Relaxed structures: Sr2NiGe2

One point defect at a time was put into Sr2NiGe2: Ni vacancy; Sr vacancy (8-fold site). The perfect cell has 30 atoms. Its lattice was held, and the atoms relaxed.

Sr2NiGe2 (C2/m), relaxed in r2SCAN:
{"group": "C2/m", "cell": {"a": 11.725, "b": 4.34, "c": 10.825, "beta": 118.69}, "sites": [["Ge", "4i", 0.0015, 0.5, 0.8772], ["Ge", "4i", 0.1929, 0.5, 0.5652], ["Ni", "4i", 0.2109, 0.5, 0.3483], ["Sr", "4i", 0.0006, 0, 0.6628], ["Sr", "4i", 0.187, 0, 0.108]]}

Sr2NiGe2 (C2/m), relaxed in PBEsol:
{"group": "C2/m", "cell": {"a": 11.566, "b": 4.296, "c": 10.723, "beta": 118.63}, "sites": [["Ge", "4i", 0.0009, 0.5, 0.8766], ["Ge", "4i", 0.1919, 0.5, 0.5639], ["Ni", "4i", 0.2106, 0.5, 0.3461], ["Sr", "4i", 0.0017, 0, 0.663], ["Sr", "4i", 0.189, 0, 0.1082]]}

Sr2NiGe2 (C2/m), relaxed in r2SCAN+rVV10:
{"group": "C2/m", "cell": {"a": 11.624, "b": 4.325, "c": 10.773, "beta": 118.6}, "sites": [["Ge", "4i", 0.0018, 0.5, 0.8771], ["Ge", "4i", 0.1917, 0.5, 0.5649], ["Ni", "4i", 0.2112, 0.5, 0.3482], ["Sr", "4i", 0.0014, 0, 0.6627], ["Sr", "4i", 0.188, 0, 0.1079]]}

A neutral Ni vacancy in Sr2NiGe2 (C2/m), 30-atom cell, relaxed in r2SCAN:
29
Lattice="-5.8623 -6.5107 -0.0584 -5.8623 6.5107 -0.0584 5.2919 0 -9.4434" pbc="T T T"
Sr -4.823 0 -8.665
Sr 1.142 -2.261 -8.399
Sr 1.142 2.261 -8.399
Ge -1.231 -4.297 -8.336
Ge -1.101 0 -8.307
Ge -1.231 4.297 -8.336
Sr -2.419 -2.056 -6.365
Sr -2.419 2.056 -6.365
Sr -8.164 0 -6.323
Ni -5.832 -2.113 -6.244
Ni -5.832 2.113 -6.244
Ni 0.015 0 -6.096
Ge -5.047 0 -5.657
Ge 0.63 -2.2 -5.345
Ge 0.63 2.2 -5.345
Ge -1.381 -4.091 -4.273
Ge -1.381 4.091 -4.273
Ge -1.367 0 -4.091
Sr -4.154 -2.074 -3.247
Ni -0.664 -2.123 -3.244
Sr 1.737 0 -3.208
Sr -4.154 2.074 -3.247
Ni -0.664 2.123 -3.244
Ge -5.159 -4.336 -1.235
Sr -7.386 -2.128 -1.166
Sr -7.386 2.128 -1.166
Ge -5.159 4.336 -1.235
Sr -1.632 0 -0.964
Ge -4.975 0 -0.917

A neutral Ni vacancy in Sr2NiGe2 (C2/m), 30-atom cell, relaxed in PBEsol:
29
Lattice="-5.7825 -6.4436 -0.0541 -5.7825 6.4436 -0.0541 5.226 0 -9.3634" pbc="T T T"
Sr -4.732 0 -8.56
Ge -1.204 -4.252 -8.256
Sr 1.146 -2.233 -8.33
Sr 1.146 2.233 -8.33
Ge -1.204 4.252 -8.256
Ge -1.093 0 -8.228
Sr -2.39 -2.041 -6.302
Sr -8.079 0 -6.285
Sr -2.39 2.041 -6.302
Ni -5.741 -2.104 -6.196
Ni -5.741 2.104 -6.196
Ni 0.043 0 -6.07
Ge -4.994 0 -5.548
Ge 0.645 -2.173 -5.293
Ge 0.645 2.173 -5.293
Ge -1.376 -4.093 -4.236
Ge -1.376 4.093 -4.236
Ge -1.338 0 -4.074
Sr -4.079 -2.064 -3.209
Ni -0.66 -2.118 -3.209
Sr 1.735 0 -3.178
Sr -4.079 2.064 -3.209
Ni -0.66 2.118 -3.209
Ge -5.09 -4.295 -1.223
Ge -5.09 4.295 -1.223
Sr -7.31 -2.103 -1.148
Sr -7.31 2.103 -1.148
Sr -1.617 0 -0.967
Ge -4.914 0 -0.93

A neutral Ni vacancy in Sr2NiGe2 (C2/m), 30-atom cell, relaxed in r2SCAN+rVV10:
29
Lattice="-5.8115 -6.4877 -0.0566 -5.8115 6.4877 -0.0566 5.2486 0 -9.4076" pbc="T T T"
Sr -4.764 0 -8.622
Sr 1.143 -2.25 -8.369
Sr 1.143 2.25 -8.369
Ge -1.219 -4.283 -8.303
Ge -1.103 0 -8.272
Ge -1.219 4.283 -8.303
Sr -2.403 -2.053 -6.335
Sr -8.112 0 -6.304
Sr -2.403 2.053 -6.335
Ni -5.779 -2.109 -6.216
Ni -5.779 2.109 -6.216
Ni 0.029 0 -6.076
Ge -5.008 0 -5.618
Ge 0.647 -2.192 -5.323
Ge 0.647 2.192 -5.323
Ge -1.388 -4.093 -4.253
Ge -1.388 4.093 -4.253
Ge -1.356 0 -4.079
Sr -4.112 -2.063 -3.231
Ni -0.659 -2.121 -3.236
Sr 1.749 0 -3.198
Sr -4.112 2.063 -3.231
Ni -0.659 2.121 -3.236
Ge -5.106 -4.322 -1.23
Sr -7.336 -2.122 -1.158
Sr -7.336 2.122 -1.158
Ge -5.106 4.322 -1.23
Sr -1.619 0 -0.965
Ge -4.938 0 -0.918

A neutral Sr vacancy (8-fold site) in Sr2NiGe2 (C2/m), 30-atom cell, relaxed in r2SCAN:
29
Lattice="-5.8623 -6.5107 -0.0584 -5.8623 6.5107 -0.0584 5.2919 0 -9.4434" pbc="T T T"
Sr 1.103 -2.208 -8.455
Sr 1.103 2.208 -8.455
Ge -1.051 0 -8.357
Ge -1.161 -4.355 -8.328
Ge -1.161 4.355 -8.328
Sr -2.414 -2.063 -6.398
Sr -2.414 2.063 -6.398
Sr 3.479 0 -6.258
Ni -5.864 -2.172 -6.218
Ni 0.096 0 -6.195
Ni -5.864 2.172 -6.218
Ge -5.154 0 -5.639
Ge 0.684 -2.155 -5.342
Ge 0.684 2.155 -5.342
Ge -7.179 -2.212 -4.167
Ge -7.179 2.212 -4.167
Ge -1.29 0 -4.145
Ni -6.509 0 -3.439
Sr -4.049 -2.157 -3.268
Ni -0.644 -2.179 -3.266
Sr -9.962 0 -3.253
Sr -4.049 2.157 -3.268
Ni -0.644 2.179 -3.266
Ge -5.24 -4.259 -1.207
Ge -5.121 0 -1.241
Ge -5.24 4.259 -1.207
Sr -7.55 -2.054 -1.033
Sr -1.563 0 -0.996
Sr -7.55 2.054 -1.033

A neutral Sr vacancy (8-fold site) in Sr2NiGe2 (C2/m), 30-atom cell, relaxed in PBEsol:
29
Lattice="-5.7825 -6.4436 -0.0541 -5.7825 6.4436 -0.0541 5.226 0 -9.3634" pbc="T T T"
Sr 1.104 -2.161 -8.384
Sr 1.104 2.161 -8.384
Ge -1.065 0 -8.279
Ge -1.1 -4.35 -8.242
Ge -1.1 4.35 -8.242
Sr -2.389 -2.059 -6.344
Sr -2.389 2.059 -6.344
Ni -5.758 -2.162 -6.164
Ni 0.105 0 -6.16
Sr 3.421 0 -6.196
Ni -5.758 2.162 -6.164
Ge -5.078 0 -5.547
Ge 0.693 -2.129 -5.285
Ge 0.693 2.129 -5.285
Ge -7.09 -2.181 -4.13
Ge -1.28 0 -4.131
Ge -7.09 2.181 -4.13
Ni -6.427 0 -3.369
Ni -0.645 -2.151 -3.23
Sr -3.975 -2.134 -3.24
Sr -9.814 0 -3.217
Sr -3.975 2.134 -3.24
Ni -0.645 2.151 -3.23
Ge -5.078 0 -1.253
Ge -5.16 -4.198 -1.209
Ge -5.16 4.198 -1.209
Sr -7.478 -2.042 -1.013
Sr -1.554 0 -1.002
Sr -7.478 2.042 -1.013

A neutral Sr vacancy (8-fold site) in Sr2NiGe2 (C2/m), 30-atom cell, relaxed in r2SCAN+rVV10:
29
Lattice="-5.8115 -6.4877 -0.0566 -5.8115 6.4877 -0.0566 5.2486 0 -9.4076" pbc="T T T"
Sr 1.11 -2.199 -8.423
Sr 1.11 2.199 -8.423
Ge -1.145 -4.346 -8.292
Ge -1.044 0 -8.322
Ge -1.145 4.346 -8.292
Sr -2.403 -2.057 -6.373
Sr -2.403 2.057 -6.373
Ni -5.805 -2.167 -6.189
Ni 0.104 0 -6.172
Sr 3.438 0 -6.233
Ni -5.805 2.167 -6.189
Ge -5.097 0 -5.616
Ge 0.693 -2.148 -5.319
Ge 0.693 2.148 -5.319
Ge -7.133 -2.204 -4.15
Ge -7.133 2.204 -4.15
Ge -1.286 0 -4.132
Ni -6.456 0 -3.428
Ni -0.644 -2.17 -3.252
Sr -4.004 -2.148 -3.255
Sr -4.004 2.148 -3.255
Ni -0.644 2.17 -3.252
Sr -9.862 0 -3.238
Ge -5.188 -4.243 -1.203
Ge -5.074 0 -1.236
Ge -5.188 4.243 -1.203
Sr -7.498 -2.045 -1.024
Sr -1.559 0 -0.993
Sr -7.498 2.045 -1.024
